Relaxed structures from a DFT study of an O vacancy holding one H in amorphous Ga2O3

They can include metastable forms and reference structures, such as a clean host or a free molecule. Learned potentials proposed many of the starting structures, and made any amorphous part.

A periodic cell (Ga72HO107, charge +1), relaxed in r2SCAN:
180
Lattice="12.9577 0 0 0 12.9577 0 0 0 12.9577" pbc="T T T"
O 3.508 0.479 0.064
Ga 9.136 2.128 0.058
O 11.756 12.38 0.136
O 1.529 5.306 0.321
O 8.031 7.205 0.253
O 10.39 9.085 0.337
Ga 8.079 11.928 0.35
O 2.882 8.162 0.641
Ga 3.934 2.142 0.693
O 10.6 3.073 0.746
O 0.104 7.791 0.689
O 4.998 10.938 0.668
Ga 0.576 12.014 0.657
O 9.198 0.512 0.802
O 2.3 2.942 0.757
O 8.065 3.425 0.842
Ga 6.283 3.838 0.818
O 11.382 5.623 0.915
O 5.775 8.29 0.937
Ga 9.618 4.724 0.955
Ga 1.391 8.77 1.523
O 6.177 5.489 1.629
O 1.051 10.508 1.63
Ga 10.672 12.529 1.7
O 9.215 11.213 1.797
O 5.376 2.417 1.932
Ga 4.267 8.313 1.902
O 6.919 12.386 1.865
Ga 1.535 4.274 1.96
Ga 12.329 6.687 2.036
Ga 8.033 7.134 2.086
Ga 10.377 9.622 2.193
O 0.683 12.878 2.266
Ga 11.338 2.872 2.403
O 9.074 5.638 2.42
O 0.238 2.955 2.494
Ga 5.492 11.17 2.477
O 11.581 11.045 2.567
Ga 6.14 0.975 2.692
O 11.081 1.056 2.802
O 8.958 8.593 2.811
O 0.779 5.873 2.875
O 11.667 8.168 2.941
O 4.081 6.889 3.026
O 4.373 9.771 3.043
O 4.685 12.795 3.035
O 2.886 4.47 3.207
Ga 0.625 1.382 3.337
Ga 5.663 5.987 3.327
O 1.89 8.394 3.308
Ga 0.373 11.253 3.308
Ga 8.259 12.085 3.324
O 7.633 0.983 3.747
O 10.842 3.94 3.708
Ga 2.357 6.449 3.736
O 7.102 7.069 3.684
O 2.344 1.513 4.026
O 6.912 10.986 4.009
O 2.185 11.428 4.058
Ga 9.435 4.925 4.164
Ga 2.879 9.712 4.158
Ga 3.277 12.893 4.199
Ga 3.402 3.108 4.317
O 9.701 12.124 4.406
H 4.728 2.269 4.5
Ga 10.835 0.525 4.617
O 7.96 3.881 4.566
Ga 8.771 7.991 4.599
Ga 11.86 8.658 4.685
O 12.723 0.497 4.788
O 5.252 4.963 4.791
O 0.036 10.136 4.811
Ga 8.261 2.102 5.058
O 9.74 6.478 5.115
O 10.165 9.281 5.094
O 2.618 6.672 5.533
O 9.931 1.726 5.694
Ga 6.551 4.152 5.833
Ga 7.32 10.677 5.776
O 4.249 12.696 5.79
O 2.871 3.847 5.9
O 7.683 8.717 5.854
O 3.502 9.614 5.865
O 6.708 2.297 6.121
Ga 3.951 5.5 6.124
O 12.002 7.684 6.21
O 12.788 2.847 6.292
Ga 5.587 0.899 6.539
Ga 0.422 1.046 6.512
O 10.24 4.357 6.562
Ga 11.032 6.059 6.604
Ga 0.479 10.502 6.601
Ga 4.399 11.026 6.636
O 6.841 12.562 6.664
O 4.816 7.162 6.769
Ga 10.185 9.861 6.82
Ga 6.266 8.245 6.896
O 5.92 10.102 6.87
O 8.789 11.041 6.866
O 1.205 12.147 6.877
Ga 10.997 2.656 7.13
Ga 3.152 8.13 7.088
O 1.353 8.964 7.094
O 7.347 5.058 7.195
O 12.817 5.592 7.165
O 2.082 1.523 7.338
O 4.856 4.3 7.34
O 11.701 10.833 7.32
O 11.806 0.815 7.501
Ga 3.346 2.992 7.509
Ga 0.473 7.322 7.463
Ga 0.513 3.965 7.622
O 4.609 1.574 7.963
Ga 9.045 4.715 8.059
Ga 8.001 12.267 8.052
Ga 2.439 12.844 8.103
O 2.235 6.86 8.188
O 9.853 8.913 8.342
O 3.797 11.591 8.275
O 9.499 2.842 8.398
O 10.225 6.207 8.372
Ga 11.302 12.306 8.404
O 2.166 4.106 8.476
O 6.918 8.013 8.637
Ga 6.137 4.728 8.69
O 12.238 3.221 8.816
O 4.168 8.778 8.811
O 9.571 12.934 8.871
O 12.584 7.928 9.046
Ga 8.263 9.15 9.265
O 7.109 0.602 9.431
O 7.579 10.88 9.374
O 7.873 4.92 9.541
Ga 2.734 5.654 9.508
Ga 10.733 7.603 9.501
O 4.825 5.902 9.617
Ga 5.458 1.533 9.668
Ga 5.391 7.689 9.685
Ga 3.706 10.335 9.662
O 1.658 12.747 9.731
Ga 9.417 1.68 9.764
O 1.889 9.987 9.818
O 5.591 3.359 9.913
O 11.938 11.795 10.093
Ga 0.973 8.393 10.228
Ga 12.533 2.556 10.461
O 4.255 0.544 10.649
Ga 0.725 11.247 10.564
O 9.201 8.387 10.668
Ga 7.576 12.187 10.668
O 11.05 1.425 10.806
O 2.031 7.011 10.855
O 2.936 4.45 10.959
O 4.718 10.704 11.141
O 1.243 2.08 11.239
Ga 8.166 4.345 11.211
Ga 2.415 0.622 11.276
O 8.564 2.46 11.254
Ga 4.811 4.52 11.312
O 11.498 7.071 11.258
O 5.992 8.102 11.353
O 0.038 9.54 11.433
O 12.718 4.11 11.522
Ga 10.945 12.606 11.451
O 9.199 12.074 11.572
O 6.648 5.025 12.006
O 9.682 4.989 12.027
Ga 11.524 5.389 12.019
Ga 1.611 3.768 12.098
O 1.45 12.085 12.068
Ga 4.81 12.307 12.236
O 6.655 12.687 12.154
Ga 11.88 8.492 12.405
Ga 8.757 8.713 12.411
O 4.405 6.048 12.463
Ga 5.753 9.635 12.477
O 5.012 3.156 12.573
Ga 2.669 6.584 12.564
O 7.588 10.149 12.584
Ga 6.141 6.731 12.806

A periodic cell (Ga72HO107, charge +1), relaxed in HSE06:
180
Lattice="12.9577 0 0 0 12.9577 0 0 0 12.9577" pbc="T T T"
O 3.518 0.48 0.052
Ga 9.135 2.127 0.065
O 11.751 12.377 0.145
O 1.55 5.306 0.323
O 8.024 7.219 0.26
O 10.389 9.075 0.333
Ga 8.081 11.926 0.348
O 2.88 8.153 0.643
Ga 3.939 2.14 0.681
O 0.097 7.797 0.699
O 5.005 10.937 0.661
Ga 0.564 12.008 0.667
O 9.198 0.511 0.805
O 2.31 2.947 0.757
O 10.59 3.075 0.76
O 8.06 3.43 0.82
Ga 6.281 3.84 0.813
O 11.379 5.63 0.918
O 5.762 8.289 0.92
Ga 9.619 4.722 0.956
Ga 1.395 8.764 1.522
O 6.164 5.483 1.626
O 1.05 10.5 1.626
Ga 10.669 12.526 1.709
O 9.216 11.213 1.793
O 5.388 2.394 1.904
Ga 4.267 8.307 1.897
O 6.919 12.377 1.862
Ga 1.542 4.275 1.958
Ga 12.331 6.686 2.041
Ga 8.047 7.144 2.087
Ga 10.38 9.618 2.184
O 0.673 12.861 2.281
Ga 11.352 2.874 2.402
O 9.063 5.633 2.413
O 0.249 2.948 2.493
Ga 5.493 11.168 2.468
O 11.583 11.032 2.557
Ga 6.14 0.964 2.686
O 11.091 1.06 2.797
O 8.974 8.59 2.823
O 0.787 5.876 2.868
O 11.666 8.161 2.947
O 4.083 6.889 3.025
O 4.38 9.767 3.033
O 4.691 12.785 3.038
O 2.884 4.471 3.208
Ga 0.632 1.375 3.336
Ga 5.668 5.993 3.321
O 1.903 8.395 3.302
Ga 0.375 11.229 3.3
Ga 8.26 12.084 3.318
O 7.637 0.983 3.728
O 10.842 3.955 3.687
Ga 2.363 6.442 3.735
O 7.102 7.078 3.668
O 2.353 1.503 4.012
O 6.917 10.997 4.011
Ga 2.893 9.709 4.15
O 2.19 11.419 4.053
Ga 9.436 4.93 4.156
Ga 3.281 12.885 4.196
Ga 3.401 3.101 4.304
H 4.742 2.276 4.449
O 9.716 12.138 4.375
Ga 10.838 0.541 4.61
O 7.972 3.881 4.572
Ga 8.766 7.992 4.61
Ga 11.854 8.654 4.687
O 12.72 0.541 4.799
O 5.273 4.977 4.793
O 0.023 10.138 4.813
Ga 8.254 2.1 5.042
O 9.726 6.474 5.119
O 10.167 9.264 5.122
O 2.629 6.658 5.53
O 9.923 1.733 5.681
Ga 6.557 4.146 5.83
O 7.66 8.729 5.842
Ga 7.31 10.689 5.777
O 4.252 12.692 5.786
O 2.897 3.834 5.891
O 3.492 9.613 5.864
O 6.688 2.288 6.08
Ga 3.966 5.496 6.117
O 12.027 7.645 6.179
O 12.781 2.861 6.329
Ga 5.584 0.894 6.541
Ga 0.412 1.061 6.526
O 10.243 4.361 6.574
Ga 11.032 6.056 6.612
Ga 0.466 10.502 6.602
Ga 4.378 11.027 6.639
O 6.845 12.571 6.67
O 4.814 7.175 6.762
Ga 10.173 9.877 6.83
Ga 6.253 8.267 6.899
O 5.907 10.118 6.861
O 8.782 11.056 6.86
O 1.181 12.148 6.884
Ga 10.99 2.658 7.122
Ga 3.146 8.122 7.079
O 1.342 8.966 7.093
O 7.349 5.021 7.207
O 12.803 5.594 7.217
O 2.078 1.516 7.346
O 4.856 4.306 7.34
O 11.691 10.839 7.33
O 11.794 0.818 7.503
Ga 3.342 2.992 7.502
Ga 0.468 7.324 7.47
Ga 0.499 3.97 7.667
O 4.614 1.588 7.953
Ga 9.047 4.712 8.066
Ga 7.998 12.273 8.059
Ga 2.409 12.835 8.111
O 2.23 6.869 8.188
O 9.847 8.917 8.342
O 3.769 11.584 8.272
O 9.52 2.845 8.405
O 10.211 6.217 8.368
Ga 11.299 12.312 8.414
O 2.174 4.114 8.466
O 6.911 8.032 8.633
Ga 6.136 4.715 8.693
O 4.168 8.778 8.813
O 12.25 3.207 8.854
O 9.568 12.944 8.884
O 12.578 7.936 9.05
Ga 8.263 9.152 9.268
O 7.084 0.586 9.428
O 7.6 10.886 9.379
O 7.874 4.9 9.545
Ga 2.741 5.66 9.5
Ga 10.729 7.604 9.499
O 4.829 5.905 9.61
Ga 5.447 1.529 9.662
Ga 5.391 7.69 9.682
Ga 3.7 10.33 9.662
O 1.652 12.741 9.746
Ga 9.462 1.692 9.773
O 1.888 9.987 9.84
O 5.583 3.354 9.914
O 11.937 11.797 10.1
Ga 0.969 8.395 10.23
Ga 12.547 2.553 10.494
O 4.248 0.544 10.645
Ga 0.722 11.245 10.579
O 9.204 8.39 10.665
Ga 7.582 12.198 10.666
O 11.069 1.416 10.823
O 2.027 7.016 10.851
O 2.934 4.465 10.954
O 4.71 10.701 11.14
O 1.26 2.085 11.248
Ga 8.169 4.341 11.219
Ga 2.415 0.618 11.283
O 8.59 2.459 11.254
Ga 4.811 4.524 11.307
O 11.497 7.064 11.257
O 5.996 8.104 11.347
O 0.027 9.534 11.432
Ga 10.945 12.598 11.461
O 12.721 4.105 11.552
O 9.198 12.084 11.576
O 6.649 5.027 12.002
O 9.685 4.986 12.033
Ga 11.523 5.388 12.026
Ga 1.623 3.775 12.102
O 1.434 12.095 12.079
Ga 4.812 12.301 12.229
O 6.654 12.675 12.151
O 4.41 6.056 12.443
Ga 11.879 8.481 12.405
Ga 8.756 8.713 12.407
Ga 5.759 9.635 12.47
O 5.005 3.173 12.575
Ga 2.676 6.584 12.552
O 7.592 10.147 12.582
Ga 6.142 6.732 12.799

A periodic cell (Ga72HO107, net moment 1 μB), relaxed in r2SCAN:
180
Lattice="12.9577 0 0 0 12.9577 0 0 0 12.9577" pbc="T T T"
O 3.489 0.534 0.068
Ga 9.151 2.128 0.065
O 11.762 12.374 0.123
O 8.006 7.213 0.212
O 1.504 5.327 0.289
O 10.378 9.083 0.317
Ga 8.067 11.925 0.348
Ga 0.585 12.017 0.644
O 2.181 2.954 0.742
O 10.632 3.066 0.736
O 0.092 7.81 0.684
O 2.892 8.135 0.656
O 4.993 10.964 0.664
O 9.217 0.501 0.768
Ga 6.379 3.951 0.785
Ga 3.811 2.154 0.897
O 8.116 3.443 0.882
O 11.393 5.639 0.879
O 5.757 8.298 0.913
Ga 9.672 4.728 0.961
Ga 1.397 8.761 1.525
O 6.221 5.558 1.641
O 1.053 10.501 1.609
Ga 10.668 12.518 1.689
O 9.222 11.211 1.779
Ga 1.472 4.311 1.947
Ga 4.277 8.302 1.922
O 6.942 12.371 1.857
Ga 12.294 6.715 2.027
Ga 8.004 7.135 2.055
Ga 10.349 9.638 2.178
O 0.679 12.882 2.256
Ga 11.35 2.851 2.409
O 9.082 5.67 2.393
O 0.24 2.954 2.546
Ga 5.514 11.182 2.479
Ga 6.082 1.11 2.581
O 4.675 2.516 2.556
O 11.584 11.044 2.557
O 11.062 1.05 2.788
O 8.934 8.592 2.78
O 0.731 5.899 2.867
O 11.633 8.187 2.929
O 4.373 9.773 3.032
O 4.72 12.77 3.045
O 4.11 6.9 3.079
O 2.828 4.543 3.178
Ga 0.694 1.38 3.347
O 1.895 8.37 3.308
Ga 0.373 11.244 3.29
Ga 8.208 12.141 3.329
Ga 5.686 5.986 3.356
O 10.856 4.011 3.636
Ga 2.351 6.413 3.734
O 7.114 7.077 3.693
O 7.529 0.993 3.797
O 2.422 1.488 4
O 6.921 10.951 3.99
O 2.166 11.395 4.035
Ga 3.559 3.066 4.065
Ga 9.427 4.942 4.137
Ga 2.887 9.696 4.154
Ga 3.308 12.835 4.197
O 9.681 12.155 4.376
O 7.978 3.877 4.54
Ga 10.854 0.522 4.597
Ga 8.751 8.003 4.574
O 5.306 4.851 4.744
Ga 11.832 8.669 4.676
O 12.745 0.505 4.778
O 0.007 10.139 4.8
H 4.821 1.874 5.066
Ga 8.28 2.091 5.071
O 9.731 6.49 5.097
O 10.141 9.302 5.068
O 2.624 6.587 5.548
O 9.982 1.751 5.66
O 3.059 3.714 5.728
Ga 7.264 10.701 5.771
O 4.132 12.57 5.826
Ga 6.625 4.125 5.878
O 7.693 8.721 5.862
O 3.516 9.536 5.853
Ga 3.996 5.417 6.064
O 11.981 7.683 6.191
Ga 5.535 1.002 6.306
O 6.936 2.336 6.349
O 12.798 2.856 6.284
Ga 0.417 1.044 6.515
O 10.23 4.367 6.554
Ga 11.014 6.068 6.589
Ga 0.452 10.497 6.59
O 6.732 12.576 6.609
O 4.83 7.109 6.738
Ga 4.382 10.965 6.661
Ga 10.128 9.905 6.785
O 8.743 11.095 6.837
Ga 6.276 8.206 6.878
O 5.914 10.059 6.884
O 1.17 12.136 6.896
Ga 3.145 8.062 7.045
Ga 11.003 2.671 7.12
O 1.334 8.953 7.052
O 7.348 5.147 7.203
O 12.803 5.6 7.164
O 2.067 1.512 7.333
O 4.9 4.266 7.322
O 11.662 10.851 7.289
Ga 3.378 2.929 7.399
O 11.802 0.833 7.508
Ga 0.448 7.333 7.457
Ga 0.526 3.976 7.609
O 4.62 1.544 7.898
Ga 7.918 12.332 8
Ga 9.03 4.731 8.051
Ga 2.461 12.825 8.071
O 2.201 6.888 8.216
O 2.237 4.136 8.337
O 9.826 8.938 8.306
O 3.789 11.554 8.296
O 9.53 2.876 8.42
O 10.208 6.224 8.364
Ga 11.273 12.315 8.388
O 6.916 7.999 8.632
Ga 6.114 4.721 8.705
O 12.263 3.236 8.805
O 4.158 8.76 8.793
O 9.537 12.945 8.831
O 12.564 7.95 9.035
Ga 8.239 9.177 9.233
O 7.545 10.899 9.333
O 7.113 0.612 9.415
O 7.847 4.894 9.543
Ga 2.779 5.635 9.472
Ga 10.71 7.635 9.478
Ga 5.436 1.506 9.591
O 4.809 5.897 9.596
Ga 9.394 1.672 9.747
Ga 5.378 7.681 9.657
Ga 3.702 10.31 9.669
O 1.675 12.748 9.713
O 1.882 9.975 9.803
O 5.56 3.333 9.961
O 11.935 11.799 10.071
Ga 0.978 8.379 10.211
Ga 12.517 2.543 10.442
Ga 0.732 11.257 10.537
O 4.258 0.556 10.649
O 9.186 8.409 10.635
Ga 7.58 12.179 10.647
O 11.037 1.416 10.786
O 2.045 6.999 10.845
O 2.929 4.399 10.931
O 4.697 10.715 11.149
O 1.222 2.078 11.212
Ga 8.181 4.326 11.202
O 11.481 7.091 11.238
Ga 2.417 0.635 11.265
O 8.563 2.453 11.262
O 5.948 8.103 11.337
Ga 4.777 4.404 11.388
O 0.04 9.541 11.413
Ga 10.943 12.597 11.442
O 12.696 4.113 11.493
O 9.202 12.051 11.546
O 6.645 4.977 12.027
O 9.684 4.988 12.018
Ga 11.52 5.408 11.982
Ga 1.571 3.771 12.079
O 1.454 12.089 12.051
O 6.66 12.682 12.131
Ga 4.808 12.353 12.254
Ga 11.878 8.508 12.391
Ga 8.749 8.723 12.386
O 4.403 5.995 12.461
Ga 5.73 9.662 12.466
Ga 2.671 6.581 12.554
O 7.572 10.147 12.556
O 5.004 3.141 12.824
Ga 6.118 6.76 12.761

A periodic cell (Ga72HO107, net moment 1 μB), relaxed in HSE06:
180
Lattice="12.9577 0 0 0 12.9577 0 0 0 12.9577" pbc="T T T"
O 3.501 0.54 0.057
Ga 9.149 2.125 0.073
O 11.756 12.372 0.132
O 7.999 7.227 0.219
O 1.522 5.33 0.286
O 10.377 9.072 0.314
Ga 8.068 11.925 0.349
O 2.189 2.963 0.738
O 10.623 3.067 0.747
O 0.085 7.816 0.692
O 2.89 8.127 0.652
O 4.999 10.965 0.658
Ga 0.571 12.009 0.653
O 9.216 0.502 0.775
Ga 6.38 3.956 0.775
Ga 3.814 2.156 0.895
O 8.114 3.448 0.86
O 11.392 5.645 0.882
O 5.743 8.298 0.897
Ga 9.674 4.726 0.962
Ga 1.401 8.754 1.519
O 6.21 5.551 1.636
O 1.051 10.492 1.604
Ga 10.664 12.514 1.7
O 9.228 11.21 1.772
Ga 1.475 4.314 1.941
Ga 4.275 8.299 1.916
O 6.945 12.357 1.857
Ga 12.295 6.716 2.031
Ga 8.021 7.147 2.055
Ga 10.352 9.637 2.169
O 0.674 12.864 2.267
Ga 11.363 2.854 2.407
O 9.072 5.666 2.384
O 0.25 2.945 2.541
O 11.588 11.033 2.548
Ga 5.513 11.186 2.472
Ga 6.081 1.115 2.57
O 4.641 2.505 2.568
O 11.08 1.055 2.782
O 8.952 8.591 2.791
O 0.737 5.903 2.857
O 11.634 8.181 2.937
O 4.382 9.768 3.023
O 4.722 12.766 3.043
O 4.111 6.895 3.067
O 2.815 4.543 3.181
Ga 0.688 1.368 3.346
Ga 5.692 5.995 3.347
O 1.91 8.371 3.297
Ga 0.379 11.22 3.284
Ga 8.201 12.145 3.325
O 10.859 4.029 3.612
Ga 2.356 6.41 3.73
O 7.115 7.091 3.673
O 7.533 0.997 3.781
O 2.412 1.472 4
Ga 3.525 3.051 4.048
O 6.921 10.963 3.996
O 2.172 11.385 4.028
Ga 9.432 4.95 4.127
Ga 2.901 9.694 4.145
Ga 3.315 12.829 4.199
O 9.693 12.17 4.34
O 7.995 3.88 4.543
Ga 10.854 0.536 4.59
Ga 8.746 8.007 4.585
Ga 11.826 8.665 4.679
O 12.737 0.536 4.79
O 5.336 4.882 4.753
O -0.001 10.138 4.803
H 4.825 1.827 5.047
Ga 8.273 2.092 5.058
O 9.72 6.489 5.099
O 10.143 9.288 5.096
O 2.641 6.575 5.539
O 9.977 1.759 5.645
O 3.093 3.701 5.715
Ga 7.252 10.717 5.775
O 4.129 12.553 5.825
Ga 6.639 4.128 5.872
O 7.673 8.734 5.851
O 3.503 9.528 5.85
Ga 4.016 5.415 6.057
O 12.003 7.648 6.166
Ga 5.532 0.997 6.304
O 6.929 2.339 6.324
O 12.792 2.865 6.313
Ga 0.407 1.053 6.526
O 10.234 4.371 6.563
Ga 11.015 6.066 6.596
Ga 0.438 10.494 6.592
O 6.739 12.585 6.611
O 4.83 7.122 6.736
Ga 4.357 10.956 6.666
Ga 10.116 9.918 6.797
O 8.737 11.108 6.834
Ga 6.265 8.227 6.882
O 5.9 10.074 6.878
O 1.146 12.134 6.905
Ga 3.14 8.05 7.034
Ga 10.997 2.673 7.109
O 1.323 8.954 7.058
O 7.351 5.123 7.217
O 12.794 5.6 7.205
O 2.064 1.502 7.335
O 4.895 4.276 7.327
O 11.652 10.855 7.3
Ga 3.377 2.927 7.39
O 11.789 0.835 7.509
Ga 0.444 7.333 7.465
Ga 0.517 3.979 7.641
O 4.624 1.556 7.89
Ga 7.912 12.338 8.008
Ga 9.033 4.729 8.057
Ga 2.433 12.815 8.079
O 2.202 6.885 8.207
O 2.241 4.134 8.328
O 9.822 8.94 8.308
O 3.758 11.544 8.295
O 9.551 2.879 8.424
O 10.199 6.231 8.362
Ga 11.27 12.321 8.396
O 6.91 8.018 8.631
Ga 6.113 4.711 8.707
O 12.278 3.224 8.834
O 4.156 8.76 8.801
O 9.534 12.956 8.845
O 12.561 7.951 9.041
Ga 8.24 9.178 9.236
O 7.567 10.903 9.34
O 7.087 0.595 9.412
O 7.849 4.871 9.548
Ga 2.79 5.636 9.459
Ga 10.708 7.635 9.476
Ga 5.425 1.501 9.586
O 4.813 5.901 9.588
Ga 5.379 7.683 9.656
Ga 3.697 10.306 9.674
O 1.67 12.745 9.726
Ga 9.441 1.684 9.755
O 1.881 9.975 9.832
O 5.551 3.329 9.962
O 11.935 11.803 10.077
Ga 0.972 8.383 10.216
Ga 12.534 2.542 10.465
O 4.253 0.554 10.646
O 9.19 8.412 10.634
Ga 0.729 11.258 10.551
Ga 7.588 12.191 10.647
O 11.059 1.41 10.799
O 2.043 7.004 10.838
O 2.93 4.413 10.926
O 1.24 2.084 11.217
Ga 8.186 4.322 11.209
O 11.481 7.083 11.238
O 4.692 10.713 11.15
Ga 2.42 0.634 11.272
O 8.59 2.452 11.261
O 5.953 8.104 11.332
Ga 4.777 4.405 11.385
O 0.027 9.536 11.413
O 12.699 4.108 11.517
Ga 10.945 12.592 11.45
O 9.203 12.066 11.552
O 6.648 4.977 12.024
O 9.687 4.986 12.024
Ga 11.52 5.406 11.989
Ga 1.582 3.779 12.08
O 1.437 12.101 12.062
O 6.662 12.672 12.129
Ga 4.813 12.35 12.25
O 4.409 6.001 12.442
Ga 11.875 8.498 12.391
Ga 8.748 8.725 12.382
Ga 2.679 6.582 12.538
Ga 5.735 9.664 12.461
O 7.576 10.147 12.554
O 4.996 3.156 12.828
Ga 6.119 6.763 12.757

A periodic cell (Ga72HO107, charge -1), relaxed in r2SCAN:
180
Lattice="12.9577 0 0 0 12.9577 0 0 0 12.9577" pbc="T T T"
Ga 9.17 2.108 0.048
O 3.474 0.513 0.063
O 8.041 7.125 0.219
O 11.708 12.405 0.196
O 1.468 5.368 0.277
O 10.387 9.012 0.288
O 8.079 3.603 0.42
Ga 8.085 11.927 0.357
O 2.124 2.984 0.708
O 10.589 3.13 0.732
O 0.122 7.846 0.671
O 2.933 8.162 0.669
O 5.011 10.941 0.655
Ga 0.523 12.019 0.659
Ga 9.621 4.804 0.819
O 11.383 5.674 0.835
O 9.182 0.558 0.923
Ga 3.726 2.146 0.903
O 5.823 8.227 0.935
Ga 6.402 3.44 1.292
Ga 1.437 8.774 1.527
O 1.095 10.509 1.591
O 6.244 5.278 1.694
O 9.21 11.135 1.69
Ga 1.469 4.37 1.924
Ga 4.335 8.285 1.933
O 6.929 12.423 1.855
Ga 10.605 12.508 1.868
Ga 12.295 6.751 1.982
Ga 8.019 7.08 2.06
Ga 10.342 9.619 2.125
O 0.776 12.863 2.267
Ga 11.382 2.971 2.359
O 9.103 5.591 2.375
O 11.628 10.987 2.507
Ga 5.488 11.25 2.458
Ga 6.113 1.305 2.597
O 4.346 2.442 2.641
O 0.263 3.044 2.572
O 11.345 1.145 2.735
O 8.944 8.548 2.763
O 0.709 5.953 2.861
O 11.619 8.189 2.917
O 4.416 9.782 3.024
O 4.727 12.841 3.027
O 4.135 6.889 3.09
O 2.768 4.598 3.215
Ga 0.567 1.375 3.316
Ga 5.688 5.897 3.324
O 1.921 8.388 3.318
Ga 0.411 11.221 3.276
Ga 8.105 12.22 3.328
Ga 2.348 6.447 3.747
O 7.116 7.021 3.674
O 10.748 3.8 3.776
O 9.815 12.379 3.872
O 7.427 0.968 3.961
O 6.935 10.954 3.999
O 2.193 11.384 4.039
O 2.258 1.461 4.144
Ga 3.343 3.054 4.095
Ga 9.405 4.909 4.143
Ga 2.938 9.703 4.154
Ga 3.292 12.875 4.173
Ga 10.882 0.712 4.54
O 7.941 3.876 4.593
Ga 8.743 7.995 4.56
Ga 11.813 8.686 4.658
O 12.713 0.491 4.819
O 5.306 4.868 4.792
O 12.955 10.149 4.793
O 10.122 9.335 5.048
H 4.801 1.887 5.117
O 9.737 6.48 5.066
Ga 8.245 2.109 5.157
O 2.617 6.601 5.567
O 9.935 1.682 5.746
O 3.023 3.736 5.772
Ga 7.255 10.69 5.777
O 4.132 12.559 5.799
O 7.693 8.71 5.859
O 3.546 9.533 5.858
Ga 6.591 4.143 5.959
Ga 4.001 5.427 6.077
O 11.946 7.706 6.185
Ga 5.523 1.008 6.303
O 12.805 2.86 6.277
O 6.929 2.353 6.45
Ga 0.439 1.045 6.516
O 10.226 4.364 6.564
Ga 10.998 6.069 6.583
Ga 0.461 10.515 6.574
O 6.706 12.564 6.622
O 4.827 7.114 6.738
Ga 4.401 10.975 6.656
O 8.789 11.178 6.732
Ga 10.132 9.919 6.779
Ga 6.283 8.188 6.894
O 5.928 10.05 6.905
O 1.195 12.143 6.894
O 1.335 8.962 7.02
Ga 11.04 2.682 7.148
O 12.81 5.613 7.111
Ga 3.148 8.068 7.057
O 4.914 4.252 7.345
O 7.346 5.19 7.251
O 11.67 10.866 7.284
O 2.057 1.533 7.376
Ga 3.391 2.935 7.433
Ga 0.445 7.346 7.423
O 11.859 0.855 7.578
Ga 0.556 4.002 7.583
O 4.591 1.512 7.911
Ga 7.922 12.341 7.989
Ga 9.026 4.7 8.08
Ga 2.483 12.838 8.078
O 2.181 6.918 8.244
O 9.82 8.953 8.293
O 3.806 11.559 8.291
O 9.588 2.842 8.405
O 2.248 4.16 8.354
O 10.199 6.225 8.359
Ga 11.292 12.321 8.403
O 6.922 8 8.65
O 12.29 3.292 8.795
Ga 6.112 4.684 8.792
O 4.17 8.769 8.785
O 9.547 12.933 8.832
O 12.563 7.968 9
Ga 8.247 9.164 9.248
O 7.61 10.902 9.326
O 7.073 0.565 9.395
Ga 2.827 5.647 9.488
O 4.787 5.928 9.531
Ga 10.72 7.63 9.464
Ga 5.421 1.482 9.599
O 7.866 4.664 9.559
Ga 9.479 1.662 9.743
Ga 5.375 7.678 9.668
Ga 3.711 10.314 9.663
O 1.682 12.725 9.714
O 1.891 9.974 9.782
O 5.487 3.29 10.003
O 11.921 11.772 10.091
Ga 0.999 8.366 10.168
Ga 12.572 2.541 10.403
Ga 0.731 11.241 10.536
O 4.252 0.507 10.65
O 9.204 8.38 10.629
Ga 7.599 12.195 10.646
O 11.12 1.4 10.767
O 2.067 7.014 10.853
O 2.978 4.421 10.963
O 1.273 2.095 11.163
O 8.612 2.341 11.23
O 11.541 7.092 11.198
O 4.699 10.693 11.152
Ga 2.413 0.617 11.272
Ga 8.098 4.238 11.322
O 5.908 8.079 11.36
O 0.058 9.533 11.382
O 12.719 4.105 11.476
Ga 10.977 12.603 11.484
Ga 4.815 4.349 11.553
O 9.204 12.145 11.593
O 6.548 5.138 11.762
O 9.716 5.015 11.885
Ga 11.537 5.405 11.927
Ga 1.585 3.802 12.051
O 1.385 12.112 12.056
O 6.664 12.654 12.137
Ga 4.808 12.333 12.24
Ga 11.904 8.503 12.361
Ga 8.742 8.663 12.386
Ga 5.75 9.622 12.472
O 7.588 10.112 12.513
O 4.362 5.966 12.598
Ga 2.673 6.604 12.571
Ga 6.117 6.662 12.761
O 5.039 3.09 12.935
